Relaxed surfaces of BiHgO2Cl (P21/m)

Miller indices refer to the conventional cell with roughly a = 6.2 Å, b = 4.2 Å, c = 7.6 Å, beta = 100.1°. A slab's termination, or an adsorbate's site, needn't be the most stable one. Unless it was free, the lattice is the bulk crystal's, which may come from another functional.

A (100) slab (6 Bi, 6 Cl, 6 Hg and 12 O atoms), relaxed in r2SCAN+D4:
30
Lattice="4.2168 0 0 0 7.5807 0 0 0 33.1363" pbc="T T F"
Cl 3.163 5.57 7.357
Hg 3.163 6.984 9.224
Bi 3.163 2.996 9.252
O 1.054 3.181 10.011
O 3.163 1.173 10.411
O 1.054 6.547 10.411
O 3.163 4.478 10.769
Bi 1.054 4.758 11.528
Hg 1.054 0.813 11.561
Cl 3.163 6.597 13.357
Cl 1.054 2.099 13.638
Bi 3.163 3.972 15.432
Hg 3.163 0.27 15.489
O 1.054 4.195 16.22
O 1.054 7.547 16.519
O 3.163 2.207 16.618
O 3.163 5.559 16.916
Hg 1.054 1.904 17.648
Bi 1.054 5.782 17.705
Cl 3.163 0.075 19.498
Cl 1.054 3.158 19.78
Hg 3.163 1.36 21.575
Bi 3.163 4.996 21.609
O 1.054 5.276 22.368
O 1.054 1 22.726
O 3.163 3.207 22.726
O 3.163 6.573 23.125
Hg 1.054 2.771 23.912
Bi 1.054 6.758 23.885
Cl 1.054 4.184 25.779

A (101) slab (6 Bi, 6 Cl, 6 Hg and 12 O atoms), relaxed in r2SCAN+D4:
30
Lattice="4.2168 0 0 0 10.5961 0 0 0 26.7535" pbc="T T F"
O 1.054 5.217 7.502
Hg 1.054 7.195 7.496
Cl 1.054 9.506 7.501
Bi 3.163 1.776 8.551
O 1.054 2.315 9.089
O 3.163 3.78 9.175
Bi 1.054 4.482 9.466
Cl 3.163 7.087 9.822
O 3.163 0.911 10.484
Hg 3.163 9.335 10.773
Hg 1.054 1.328 11.545
O 1.054 9.678 11.772
Cl 1.054 3.517 12.711
Bi 3.163 6.085 12.996
O 3.163 8.251 13.253
O 1.054 6.74 13.501
Bi 1.054 8.906 13.757
Cl 3.163 0.879 14.043
O 3.163 5.313 14.982
Hg 3.163 3.068 15.209
Hg 1.054 5.656 15.981
O 1.054 3.484 16.269
Cl 1.054 7.904 16.932
Bi 3.163 10.509 17.287
O 1.054 0.615 17.578
O 3.163 2.08 17.664
Bi 1.054 2.619 18.203
Cl 3.163 5.486 19.252
Hg 3.163 7.796 19.258
O 3.163 9.774 19.252
